Relaxed structures from a DFT study of Ta on Si's site in GeSi3 (P-4m2)

They can include metastable forms and reference structures, such as a clean host or a free molecule. Learned potentials proposed many of the starting structures, and made any amorphous part.

A periodic cell (Ge12Si35Ta, charge +1), relaxed in r2SCAN:
48
Lattice="-3.8855 -7.7711 -5.4926 3.8855 -7.7711 5.4926 -7.7711 3.8855 5.4926" pbc="T T T"
Si -3.502 -5.843 -3.803
Si -5.684 -5.847 -2.745
Si -2.157 -7.961 -1.418
Si -5.857 -7.778 -1.408
Si -5.812 -3.898 -1.443
Si -2.127 -3.685 -1.398
Si -1.895 -11.72 -1.336
Ge -0.062 -7.735 -0.077
Ge -7.76 -3.958 -0.087
Ge -3.874 -11.671 0.012
Ge -3.992 -7.815 0.086
Ge -3.978 -3.859 0.074
Ge -11.572 -3.843 0.109
Si -7.761 -1.938 1.165
Si -3.9 -9.758 1.447
Si -0.005 -9.681 1.375
Si -7.784 -5.842 1.376
Si -3.897 -5.833 1.413
Si -0.014 -5.816 1.379
Si -0.051 -1.979 1.383
Si -3.941 -1.909 1.423
Si -1.929 -9.705 2.746
Si -9.729 -5.959 2.708
Si -5.857 -5.827 2.735
Si -1.939 -5.81 2.728
Si -5.914 -1.931 2.743
Si -5.844 -9.732 2.766
Si -1.977 -1.955 2.761
Ta -9.05 -1.943 3.251
Si -1.891 -7.748 4.049
Si -5.848 -11.677 4.079
Si -5.832 -7.769 4.074
Si -5.848 -3.885 4.068
Si -1.94 -3.891 4.093
Si -5.856 0.015 4.062
Si 2.001 -7.706 4.159
Ge -3.847 -7.692 5.402
Ge -7.821 -0.019 5.417
Ge 0.017 -7.755 5.495
Ge -3.894 -3.876 5.481
Ge -3.916 -0.016 5.481
Ge -7.679 -7.83 5.596
Si -3.849 -5.817 6.874
Si 0.095 -5.832 6.904
Si -3.886 -1.948 6.889
Si -1.896 -5.828 8.217
Si -5.802 -5.695 8.204
Si -5.822 -1.94 8.239

A periodic cell (Ge12Si35Ta, charge -1, atomic moments summing to 1.1 μB), relaxed in r2SCAN:
48
Lattice="-3.8855 -7.7711 -5.4926 3.8855 -7.7711 5.4926 -7.7711 3.8855 5.4926" pbc="T T T"
Si -5.866 -5.839 -2.774
Ta -1.956 -5.813 -2.735
Si -1.954 -11.657 -1.437
Si -5.82 -7.761 -1.405
Si -5.812 -3.906 -1.431
Si -1.937 -7.861 -1.322
Si -1.932 -3.776 -1.309
Ge -3.879 -11.657 0.005
Ge -0.027 -11.64 -0.032
Ge -7.767 -7.765 -0.004
Ge -3.9 -7.795 0.043
Ge 0.018 -7.794 0.034
Ge -7.742 -3.899 -0.029
Ge -3.902 -3.86 0.04
Ge 0.026 -3.843 0.036
Si -0.113 -13.609 1.32
Si -7.675 -1.941 1.34
Si -3.909 -9.734 1.432
Si 0.006 -9.738 1.409
Si -7.764 -5.824 1.393
Si -3.885 -5.825 1.407
Si 0.009 -5.818 1.386
Si -3.872 -1.925 1.435
Si 0.027 -1.914 1.425
Si -1.939 -9.721 2.745
Si 1.934 -9.71 2.748
Si -5.827 -5.826 2.749
Si -1.924 -5.814 2.73
Si 1.934 -5.826 2.739
Si -5.846 -9.732 2.767
Si -9.698 -5.826 2.751
Si -5.803 -1.93 2.759
Si -1.915 -1.933 2.759
Si -5.838 -11.672 4.098
Si -5.833 -7.772 4.083
Si -1.926 -7.757 4.054
Si 1.927 -7.769 4.057
Si -5.831 -3.883 4.089
Si -1.935 -3.883 4.088
Si -5.835 0.011 4.09
Ge -3.86 -7.759 5.459
Ge 0 -7.776 5.491
Ge 3.854 -7.799 5.464
Ge -3.887 -3.893 5.494
Si -3.905 -5.838 6.886
Si -0.038 -5.835 6.891
Si -3.89 -1.943 6.888
Si -1.971 -5.828 8.235

A periodic cell (Ge12Si35Ta, charge -3), relaxed in r2SCAN:
48
Lattice="-3.8855 -7.7711 -5.4926 3.8855 -7.7711 5.4926 -7.7711 3.8855 5.4926" pbc="T T T"
Si -5.871 -5.844 -2.781
Ta -2.018 -5.804 -2.81
Si -1.946 -9.66 -2.726
Si -1.968 -11.631 -1.473
Si -5.809 -3.912 -1.451
Si -5.819 -7.76 -1.405
Si -1.926 -7.758 -1.356
Si -1.925 -3.864 -1.332
Ge -0.046 -11.637 -0.05
Ge -3.88 -11.656 0.001
Ge -7.774 -7.755 0.001
Ge -3.877 -7.785 0.04
Ge 0.002 -7.797 0.043
Ge -7.737 -3.894 -0.031
Ge -3.888 -3.865 0.031
Ge 0.019 -3.833 0.041
Si -0.16 -13.623 1.272
Si -0.002 -9.754 1.408
Si -3.928 -9.733 1.426
Si -7.784 -5.815 1.403
Si -3.9 -5.818 1.411
Si 0.004 -5.812 1.376
Si -7.726 -1.945 1.358
Si -3.901 -1.923 1.432
Si 0.013 -1.902 1.426
Si -1.949 -9.727 2.735
Si -1.927 -5.811 2.721
Si 1.916 -5.826 2.745
Si 1.922 -9.765 2.758
Si -5.858 -9.732 2.763
Si -5.835 -5.825 2.751
Si -5.831 -1.926 2.756
Si -1.933 -1.926 2.756
Si -1.934 -7.754 4.028
Si 1.913 -7.799 4.019
Si -5.842 -11.672 4.082
Si -5.843 -7.772 4.073
Si -5.848 -3.882 4.084
Si -1.947 -3.881 4.079
Si -5.845 0.011 4.084
Ge 3.84 -7.821 5.435
Ge -3.859 -7.772 5.457
Ge -0.005 -7.774 5.481
Ge -3.9 -3.902 5.497
Si -3.928 -5.85 6.887
Si -0.05 -5.838 6.887
Si -3.91 -1.943 6.885
Si -1.984 -5.829 8.228

A periodic cell (Ge12Si35Ta, charge -2, atomic moments summing to 0.6 μB), relaxed in r2SCAN:
48
Lattice="-3.8855 -7.7711 -5.4926 3.8855 -7.7711 5.4926 -7.7711 3.8855 5.4926" pbc="T T T"
Si -5.87 -5.843 -2.762
Ta -2.027 -5.797 -2.736
Si -1.954 -11.644 -1.449
Si -5.802 -7.763 -1.401
Si -1.909 -7.822 -1.351
Si -5.805 -3.904 -1.439
Si -1.902 -3.79 -1.325
Ge -3.87 -11.656 0.013
Ge -7.758 -7.758 -0.001
Ge -3.868 -7.79 0.046
Ge 0.026 -7.804 0.043
Ge -7.736 -3.879 -0.021
Ge -3.881 -3.867 0.034
Si -0.141 -13.619 1.314
Si 0.001 -9.751 1.419
Si -3.916 -9.733 1.441
Si -7.766 -5.814 1.397
Si -3.883 -5.821 1.416
Si 0.01 -5.816 1.38
Si -7.742 -1.946 1.402
Si -3.892 -1.93 1.442
Si 0.019 -1.898 1.444
Si -1.942 -9.722 2.744
Si 1.938 -9.728 2.74
Si -5.823 -5.83 2.746
Si -1.916 -5.812 2.729
Si 1.933 -5.824 2.735
Si -5.852 -9.734 2.761
Si -9.695 -5.806 2.753
Si -5.825 -1.928 2.765
Si -1.925 -1.93 2.762
Si -1.923 -7.755 4.043
Si 1.925 -7.782 4.04
Si -5.83 -11.672 4.085
Si -5.826 -7.774 4.072
Si -5.831 -3.887 4.082
Si -1.929 -3.883 4.086
Si -5.829 0.013 4.086
Ge -7.788 -7.758 5.454
Ge -3.855 -7.787 5.467
Ge 0.005 -7.78 5.492
Ge -3.884 -3.9 5.492
Ge -7.728 0.056 5.542
Si -3.909 -5.85 6.883
Si -0.041 -5.84 6.897
Si -3.895 -1.945 6.881
Si -1.974 -5.827 8.232
Ge -3.91 -3.922 10.942

A periodic cell (Ge12Si35Ta, atomic moments summing to 0.5 μB), relaxed in r2SCAN:
48
Lattice="-3.8855 -7.7711 -5.4926 3.8855 -7.7711 5.4926 -7.7711 3.8855 5.4926" pbc="T T T"
Si -3.433 -5.855 -3.752
Si -5.656 -5.847 -2.753
Si -2.147 -7.923 -1.505
Si -5.852 -7.775 -1.407
Si -5.82 -3.905 -1.446
Si -2.175 -3.647 -1.403
Si -1.879 -11.726 -1.33
Ge -0.073 -7.734 -0.097
Ge -7.767 -3.95 -0.094
Ge -0.092 -3.877 -0.089
Ge -3.869 -11.672 0.014
Ge -3.954 -7.817 0.054
Ge -11.562 -3.828 0.127
Ge -3.995 -3.843 0.084
Si -7.797 -1.977 1.206
Si -3.9 -9.749 1.439
Si -0.007 -9.667 1.363
Si -7.792 -5.844 1.37
Si -3.897 -5.837 1.399
Si -0.015 -5.806 1.361
Si -0.038 -1.982 1.384
Si -3.934 -1.903 1.438
Si -1.928 -9.706 2.743
Si -9.732 -5.97 2.719
Si -5.858 -5.841 2.732
Si -1.938 -5.815 2.721
Si -5.917 -1.937 2.726
Si -5.844 -9.741 2.761
Si -1.962 -1.955 2.763
Ta -9.014 -1.887 3.325
Si -5.853 -11.693 4.074
Si -5.832 -7.779 4.079
Si -1.901 -7.75 4.054
Si -5.848 -3.888 4.057
Si -1.937 -3.897 4.094
Si -5.881 0.003 4.057
Si 2.011 -7.696 4.161
Ge -3.849 -7.733 5.426
Ge 0.02 -7.755 5.494
Ge -3.898 -3.89 5.481
Ge -3.924 -0.02 5.473
Ge -7.671 -7.846 5.624
Si -3.864 -5.833 6.871
Si 0.101 -5.834 6.91
Si -3.888 -1.953 6.885
Si -1.906 -5.838 8.21
Si -5.817 -5.671 8.212
Si -5.823 -1.933 8.243

A periodic cell (Ge12Si35Ta, charge +1), relaxed in r2SCAN:
48
Lattice="-3.8855 -7.7711 -5.4926 3.8855 -7.7711 5.4926 -7.7711 3.8855 5.4926" pbc="T T T"
Si -6.008 -5.986 -2.746
Si -2.017 -11.629 -1.494
Si -5.798 -3.919 -1.464
Si -1.929 -3.884 -1.449
Si -5.871 -7.849 -1.345
Si -1.921 -7.848 -1.346
Ge -3.893 -7.783 0.002
Ge -7.759 -3.929 -0.038
Ge -3.867 -3.895 -0.033
Ge 0.001 -3.872 0.009
Ge -0.008 -15.16 0.247
Si -7.659 -1.966 1.343
Si -3.881 -9.732 1.382
Si -0.002 -5.862 1.404
Si -7.768 -5.839 1.395
Si -3.863 -5.827 1.361
Si -3.872 -1.953 1.393
Si -0.027 -1.812 1.386
Si 0.031 -9.842 1.511
Ta 0 -12.886 1.863
Si -5.817 -9.718 2.726
Si -9.736 -5.8 2.698
Si -5.795 -5.782 2.69
Si -1.942 -5.84 2.737
Si 1.936 -5.843 2.741
Si -1.942 -1.963 2.743
Si -1.967 -9.723 2.756
Si 1.993 -9.657 2.83
Si -9.519 -2.069 2.762
Si -5.793 -1.941 2.758
Si -5.729 -7.732 3.984
Si -1.951 -7.773 4.082
Si -5.816 -3.893 4.086
Si -1.943 -3.901 4.072
Si -5.837 0.013 4.085
Si -5.891 -11.577 4.167
Si 1.978 -7.683 4.205
Ge -7.749 -7.778 5.204
Ge -3.881 -7.76 5.506
Ge -0.033 -7.769 5.511
Ge -7.743 -3.985 5.522
Ge -3.878 -3.891 5.489
Ge -0.009 -3.893 5.483
Ge -3.925 -0.028 5.532
Si -3.906 -5.815 6.902
Si -0.132 -5.817 6.894
Si -3.894 -1.968 6.904
Si -2.025 -5.77 8.309

A periodic cell (Ge12Si35Ta, charge -1, atomic moments summing to 1.1 μB), relaxed in r2SCAN:
48
Lattice="-3.8855 -7.7711 -5.4926 3.8855 -7.7711 5.4926 -7.7711 3.8855 5.4926" pbc="T T T"
Si -1.946 -9.683 -2.752
Si -5.923 -5.829 -2.677
Si -1.958 -11.632 -1.45
Si -5.859 -7.778 -1.372
Si -1.905 -7.781 -1.371
Si -5.863 -3.876 -1.375
Si -1.907 -3.86 -1.374
Ge -3.875 -11.655 -0.006
Ge -3.878 -7.767 -0.004
Ge 0.02 -7.782 0.035
Ge -7.793 -3.862 0.029
Ge -3.876 -3.866 -0.013
Ge 0.018 -3.874 0.034
Ta 0.016 -13.61 1.396
Si -3.883 -9.713 1.392
Si -0.012 -9.737 1.399
Si -7.774 -5.822 1.401
Si -3.867 -5.809 1.375
Si 0.008 -5.83 1.402
Si -7.74 -1.929 1.43
Si -3.858 -1.942 1.406
Si 0.009 -1.924 1.404
Si -5.824 -9.718 2.737
Si 1.923 -9.747 2.723
Si -5.801 -5.807 2.713
Si -1.938 -5.83 2.748
Si -5.793 -1.936 2.749
Si -1.95 -9.724 2.754
Si 1.929 -5.841 2.756
Si -9.6 -1.931 2.839
Si -1.925 -1.929 2.757
Si -5.813 -11.682 4.044
Si 1.918 -7.816 4.045
Si -5.813 -7.747 4.037
Si -1.943 -7.779 4.088
Si -5.825 -3.885 4.083
Si -1.935 -3.88 4.083
Si -5.826 0.006 4.088
Ge -7.775 -7.7 5.393
Ge -3.895 -7.783 5.487
Ge 0.008 -7.782 5.487
Ge -3.883 -3.888 5.49
Ge -3.905 -0.019 5.53
Si -3.907 -5.839 6.878
Si -0.017 -5.839 6.877
Si -3.902 -1.961 6.912
Si -1.949 -5.845 8.202
Ge -3.897 -3.971 10.88

A periodic cell (Ge12Si35Ta, charge -3), relaxed in r2SCAN:
48
Lattice="-3.8855 -7.7711 -5.4926 3.8855 -7.7711 5.4926 -7.7711 3.8855 5.4926" pbc="T T T"
Si -5.875 -5.838 -2.704
Si -1.964 -11.643 -1.48
Si -5.865 -7.782 -1.397
Si -1.905 -7.8 -1.383
Si -5.87 -3.889 -1.397
Si -1.906 -3.847 -1.373
Ge -3.879 -7.782 -0.014
Ge 0.016 -7.818 0.045
Ge -7.798 -3.872 0.023
Ge -3.881 -3.879 -0.016
Ge 0.022 -3.859 0.048
Si -0.013 -9.8 1.373
Si -3.891 -9.727 1.379
Si -7.779 -5.829 1.402
Si -3.875 -5.823 1.371
Si 0.005 -5.845 1.383
Si -7.739 -1.938 1.418
Si -3.856 -1.949 1.4
Si 0.005 -1.881 1.38
Ta 0.082 -13.642 1.457
Si 1.919 -9.768 2.711
Si -5.824 -9.735 2.717
Si -1.947 -9.738 2.737
Si 1.916 -5.856 2.748
Si -9.725 -5.798 2.729
Si -5.8 -5.822 2.715
Si -1.935 -5.837 2.737
Si -5.789 -1.947 2.735
Si -1.914 -1.933 2.743
Si -9.547 -1.928 2.873
Si -5.828 -11.686 4.024
Si -5.844 -7.773 4.024
Si 1.908 -7.831 4.014
Si -1.947 -7.793 4.061
Si -5.836 -3.895 4.068
Si -1.936 -3.881 4.057
Si -5.829 -0.012 4.076
Ge -7.809 -7.816 5.413
Ge -3.902 -7.791 5.471
Ge 0.007 -7.79 5.477
Ge -3.883 -3.902 5.484
Ge 0.009 -3.897 5.473
Ge -3.9 -0.029 5.533
Si -3.905 -5.854 6.877
Si 0.002 -5.851 6.873
Si -3.916 -1.972 6.906
Si -1.933 -5.861 8.198
Ge -3.914 -3.908 10.871

A periodic cell (Ge12Si35Ta, charge -3, atomic moments summing to 1 μB), relaxed in r2SCAN:
48
Lattice="-3.8855 -7.7711 -5.4926 3.8855 -7.7711 5.4926 -7.7711 3.8855 5.4926" pbc="T T T"
Si -1.956 -9.658 -2.748
Si -5.919 -5.839 -2.68
Si -1.966 -11.624 -1.481
Si -5.867 -7.773 -1.378
Si -1.898 -7.781 -1.365
Si -5.857 -3.882 -1.397
Si -1.886 -3.843 -1.357
Ge -3.88 -7.769 -0.009
Ge -7.786 -3.858 0.032
Ge -3.872 -3.863 -0.019
Ge 0.027 -7.804 0.058
Ge 0.027 -3.852 0.071
Si -0.01 -9.785 1.394
Si -3.884 -9.714 1.377
Si -7.785 -5.823 1.402
Si -3.868 -5.806 1.369
Si 0.005 -5.837 1.396
Si -7.742 -1.925 1.435
Si -3.867 -1.947 1.411
Si 0.006 -1.87 1.396
Ta 0.051 -13.591 1.464
Si 1.923 -9.755 2.731
Si -5.82 -9.725 2.733
Si -1.95 -9.732 2.747
Si -5.804 -5.801 2.716
Si -1.934 -5.829 2.748
Si 1.917 -5.844 2.756
Si -5.795 -1.941 2.753
Si -1.927 -1.917 2.76
Si -9.562 -1.904 2.894
Si -5.821 -11.69 4.038
Si -5.819 -7.754 4.02
Si 1.911 -7.81 4.024
Si -1.952 -7.789 4.07
Si -5.824 -3.884 4.075
Si -1.931 -3.878 4.072
Si -5.838 -0.001 4.082
Ge -7.788 -7.77 5.368
Ge -3.899 -7.793 5.486
Ge 0.003 -7.782 5.478
Ge -3.879 -3.893 5.496
Ge 0.015 -3.896 5.485
Ge -3.91 -0.018 5.532
Si -3.904 -5.851 6.877
Si -0.02 -5.851 6.871
Si -3.909 -1.965 6.913
Si -1.944 -5.858 8.206
Ge -3.909 -3.891 10.879

A periodic cell (Ge12Si35Ta, charge -2, atomic moments summing to 0.8 μB), relaxed in r2SCAN:
48
Lattice="-3.8855 -7.7711 -5.4926 3.8855 -7.7711 5.4926 -7.7711 3.8855 5.4926" pbc="T T T"
Si -1.954 -9.676 -2.749
Si -5.934 -5.829 -2.654
Si -1.958 -11.635 -1.464
Si -5.866 -7.784 -1.373
Si -1.901 -7.787 -1.372
Si -5.876 -3.868 -1.373
Si -1.901 -3.841 -1.361
Ge -3.879 -7.768 -0.01
Ge 0.015 -7.804 0.048
Ge -7.808 -3.859 0.032
Ge -3.882 -3.866 -0.012
Ge 0.023 -3.859 0.053
Si -0.014 -9.774 1.39
Si -3.888 -9.715 1.382
Si -7.78 -5.821 1.402
Si -3.869 -5.812 1.371
Si 0.009 -5.839 1.386
Si -7.748 -1.928 1.431
Si -3.867 -1.938 1.407
Si 0.006 -1.887 1.391
Ta 0.024 -13.61 1.464
Si 1.918 -9.751 2.728
Si -5.826 -9.72 2.734
Si -5.803 -5.806 2.719
Si -1.933 -5.831 2.744
Si -1.955 -9.726 2.75
Si 1.92 -5.843 2.754
Si -5.802 -1.936 2.753
Si -1.926 -1.922 2.754
Si -9.58 -1.918 2.878
Si -5.83 -11.68 4.039
Si -5.818 -7.754 4.031
Si 1.908 -7.814 4.031
Si -1.944 -7.782 4.075
Si -5.835 -3.886 4.081
Si -1.933 -3.875 4.069
Si -5.829 0.002 4.088
Ge -7.779 -7.774 5.391
Ge -3.894 -7.783 5.483
Ge 0.004 -7.78 5.485
Ge -3.884 -3.889 5.485
Ge 0.012 -3.888 5.481
Ge -3.907 -0.024 5.537
Si -3.909 -5.84 6.875
Si -0.018 -5.841 6.879
Si -3.908 -1.966 6.911
Si -1.952 -5.851 8.207
Ge -3.91 -3.904 10.878

A periodic cell (Ge12Si35Ta, charge -2, atomic moments summing to 1.4 μB), relaxed in r2SCAN:
48
Lattice="-3.8855 -7.7711 -5.4926 3.8855 -7.7711 5.4926 -7.7711 3.8855 5.4926" pbc="T T T"
Si -1.953 -9.664 -2.75
Si -5.914 -5.833 -2.668
Si -1.967 -11.621 -1.466
Si -5.857 -7.77 -1.364
Si -1.904 -7.769 -1.367
Si -5.855 -3.884 -1.376
Si -1.909 -3.875 -1.376
Ge -3.875 -11.662 -0.005
Ge -3.874 -7.765 0.007
Ge 0.026 -7.779 0.043
Ge -7.784 -3.858 0.032
Ge -3.872 -3.865 -0.009
Ge 0.012 -3.864 0.039
Ta 0.009 -13.599 1.378
Si -3.887 -9.714 1.39
Si -0.013 -9.749 1.397
Si -7.775 -5.816 1.401
Si -3.862 -5.799 1.382
Si 0.009 -5.822 1.406
Si -7.749 -1.924 1.434
Si -3.868 -1.947 1.409
Si 0.003 -1.905 1.405
Si -5.825 -9.726 2.743
Si -5.798 -5.794 2.718
Si -1.952 -9.732 2.756
Si -1.934 -5.827 2.76
Si 1.929 -5.843 2.76
Si -9.618 -1.929 2.838
Si -5.802 -1.94 2.755
Si -1.932 -1.924 2.765
Si -5.803 -11.692 4.035
Si 1.92 -7.823 4.03
Si -5.811 -7.748 4.022
Si -1.947 -7.786 4.084
Si -5.819 -3.882 4.083
Si -1.94 -3.878 4.085
Si -5.83 0.002 4.087
Ge -7.78 -7.694 5.365
Ge -3.9 -7.791 5.489
Ge 0.013 -7.782 5.482
Ge -3.886 -3.897 5.505
Ge -3.904 -0.016 5.538
Si -3.897 -5.852 6.88
Si -0.004 -5.845 6.869
Si -3.903 -1.97 6.912
Si -5.845 -5.877 8.213
Si -1.934 -5.859 8.206
Ge -3.891 -3.964 10.858

A periodic cell (Ge12Si35Ta, charge +1), relaxed in r2SCAN:
48
Lattice="-3.8855 -7.7711 -5.4926 3.8855 -7.7711 5.4926 -7.7711 3.8855 5.4926" pbc="T T T"
Si -2.306 -5.816 -2.984
Si -1.926 -9.756 -2.688
Si -5.837 -5.841 -2.485
Si -2.034 -7.725 -1.479
Si -2.024 -3.924 -1.476
Si -1.871 -11.703 -1.297
Si -5.86 -7.848 -1.288
Si -5.832 -3.83 -1.293
Ge -3.857 -11.662 0.048
Ge -3.877 -7.782 0.045
Ge -0.048 -7.712 -0.042
Ge -11.445 -4.081 0.033
Ge -0.053 -3.957 -0.039
Ge -3.862 -3.869 0.04
Ge -7.774 -3.879 0.072
Ta -0.674 -13.606 0.91
Si -3.85 -9.72 1.44
Si -7.775 -5.847 1.429
Si -3.861 -5.817 1.407
Si 0.005 -5.839 1.435
Si -7.912 -1.931 1.432
Si 0.023 -9.589 1.468
Si -0.016 -2.079 1.469
Si -3.927 -1.951 1.454
Si -5.802 -5.791 2.728
Si -5.808 -9.719 2.763
Si -1.923 -9.711 2.799
Si -1.934 -5.83 2.78
Si 1.968 -5.848 2.803
Si -1.972 -1.957 2.795
Si -5.917 -1.945 2.766
Si -5.724 -11.694 4.045
Si -5.712 -7.733 4.03
Si -1.906 -7.764 4.127
Si -5.833 -3.878 4.106
Si -1.929 -3.899 4.127
Si -5.838 -0.021 4.115
Si 2.007 -7.756 4.194
Ge -3.847 -7.771 5.528
Ge 0.038 -7.797 5.545
Ge -7.532 -7.595 5.542
Ge -3.882 -3.885 5.517
Ge -3.929 -0.035 5.562
Si -3.842 -5.822 6.907
Si 0.096 -5.849 6.926
Si -3.88 -1.97 6.944
Si -1.877 -5.867 8.242
Si -5.769 -5.797 8.286

A periodic cell (Ge12Si35Ta, atomic moments summing to 0.5 μB), relaxed in r2SCAN:
48
Lattice="-3.8855 -7.7711 -5.4926 3.8855 -7.7711 5.4926 -7.7711 3.8855 5.4926" pbc="T T T"
Si -2.208 -5.687 -3.072
Ta -3.868 -7.619 -2.877
Si -5.734 -5.775 -2.823
Si -1.947 -9.734 -2.696
Si -2.022 -3.861 -1.516
Si -5.843 -3.861 -1.446
Si -1.843 -11.648 -1.292
Si -5.917 -7.687 -1.33
Si -1.916 -7.702 -1.332
Ge -3.855 -11.62 0.015
Ge -7.792 -3.815 -0.04
Ge -3.907 -3.816 -0.041
Ge -0.011 -15.304 0.053
Ge -3.891 -7.716 0.097
Ge 0.113 -11.828 0.167
Si -3.891 -9.688 1.419
Si -0.013 -9.723 1.36
Si -7.804 -5.731 1.399
Si -3.897 -5.724 1.395
Si -0.009 -5.747 1.415
Si -0.042 -2.042 1.399
Si -7.845 -1.874 1.359
Si -3.915 -1.882 1.367
Si -1.933 -9.657 2.739
Si 1.915 -9.635 2.731
Si -5.845 -5.762 2.731
Si -1.954 -5.752 2.747
Si -5.878 -1.878 2.706
Si -5.835 -9.629 2.751
Si 1.936 -5.762 2.781
Si -2.001 -1.925 2.776
Si -5.837 0.078 4.029
Si -5.869 -11.569 4.086
Si -5.853 -7.683 4.089
Si -1.937 -7.707 4.068
Si 1.949 -7.717 4.108
Si -5.828 -3.814 4.055
Si -1.937 -3.836 4.132
Ge -7.821 -0.016 5.357
Ge -3.884 -7.706 5.453
Ge -0.007 -7.697 5.487
Ge -7.72 -3.828 5.521
Ge -3.904 -3.834 5.505
Ge -3.979 0.049 5.548
Si -3.91 -5.786 6.883
Si 0.028 -5.782 6.924
Si -3.906 -1.908 6.919
Si -1.96 -5.733 8.219

A periodic cell (Ge24Si71Ta, charge +1), relaxed in r2SCAN:
96
Lattice="7.7711 0 -10.9852 3.8855 11.6566 -5.4926 7.7711 3.8855 10.9852" pbc="T T T"
Si 9.72 9.722 -13.727
Si 9.721 7.781 -12.381
Si 9.681 11.598 -12.316
Si 13.643 11.603 -12.299
Ge 11.663 7.777 -10.984
Ge 11.657 11.663 -10.964
Ge 7.771 0.384 -10.732
Si 7.754 5.758 -9.573
Si 11.651 5.836 -9.582
Si 11.66 9.711 -9.575
Si 7.739 9.695 -9.528
Si 15.566 13.631 -9.535
Ta 7.772 2.622 -9.119
Si 9.913 1.807 -8.21
Si 9.708 5.822 -8.248
Si 9.714 9.714 -8.237
Si 13.603 9.726 -8.231
Si 5.793 9.77 -8.174
Si 5.841 3.876 -6.927
Si 9.697 3.859 -6.935
Si 5.826 7.804 -6.881
Si 9.706 7.771 -6.898
Si 13.598 7.785 -6.892
Si 9.714 11.662 -6.905
Si 13.601 11.669 -6.895
Si 5.772 11.736 -6.799
Ge 7.772 3.877 -5.497
Ge 11.658 3.866 -5.509
Ge 7.772 7.786 -5.487
Ge 11.651 7.777 -5.499
Ge 3.896 7.88 -5.477
Ge 7.779 11.661 -5.497
Ge 11.653 11.676 -5.506
Ge 15.543 11.68 -5.491
Si 3.888 1.943 -4.083
Si 7.773 1.947 -4.081
Si 7.774 5.837 -4.099
Si 11.634 5.825 -4.113
Si 3.916 5.889 -4.12
Si 7.775 9.729 -4.082
Si 11.631 9.735 -4.116
Si 15.537 9.739 -4.091
Si 3.898 9.866 -4.068
Si 11.692 13.609 -4.095
Si 15.552 13.617 -4.083
Si 5.837 5.84 -2.75
Si 13.58 5.829 -2.764
Si 13.567 9.773 -2.785
Si 5.827 1.95 -2.745
Si 1.942 1.951 -2.747
Si 9.715 1.956 -2.74
Si 9.71 5.837 -2.749
Si 5.838 9.724 -2.733
Si 9.714 9.737 -2.74
Si 9.78 13.612 -2.733
Si 13.619 13.621 -2.739
Si 2.021 3.93 -1.485
Si 13.507 7.815 -1.498
Si 5.838 3.896 -1.41
Si 9.706 3.898 -1.407
Si 5.835 7.777 -1.4
Si 9.703 7.788 -1.411
Si 9.721 11.673 -1.385
Si 13.586 11.679 -1.396
Si 13.657 3.977 -1.303
Ge 15.532 7.777 -0.266
Ge 3.9 3.904 -0.001
Ge 7.773 3.9 0.004
Ge 11.647 3.894 -0.006
Ge 7.773 7.786 0.008
Ge 11.638 7.799 0.001
Ge 15.53 11.631 0.003
Ge 11.657 11.685 0.023
Ge 15.504 15.515 0.043
Ge 7.818 11.665 0.072
Si 4.003 1.949 1.375
Si 7.736 5.841 1.402
Si 11.54 5.839 1.373
Si 7.787 9.71 1.435
Si 11.645 9.733 1.408
Si 11.652 13.629 1.432
Si 13.395 5.707 2.782
Si 5.811 5.844 2.752
Si 9.652 5.85 2.762
Si 9.723 9.744 2.776
Si 13.581 9.731 2.752
Si 9.742 13.677 2.813
Si 5.836 3.899 4.088
Si 9.7 3.901 4.099
Si 9.707 7.794 4.097
Si 9.725 11.703 4.108
Ge 7.765 3.906 5.511
Ge 7.767 7.795 5.501
Ge 11.653 7.775 5.488
Si 7.767 5.854 6.901
Si 9.739 9.762 8.195
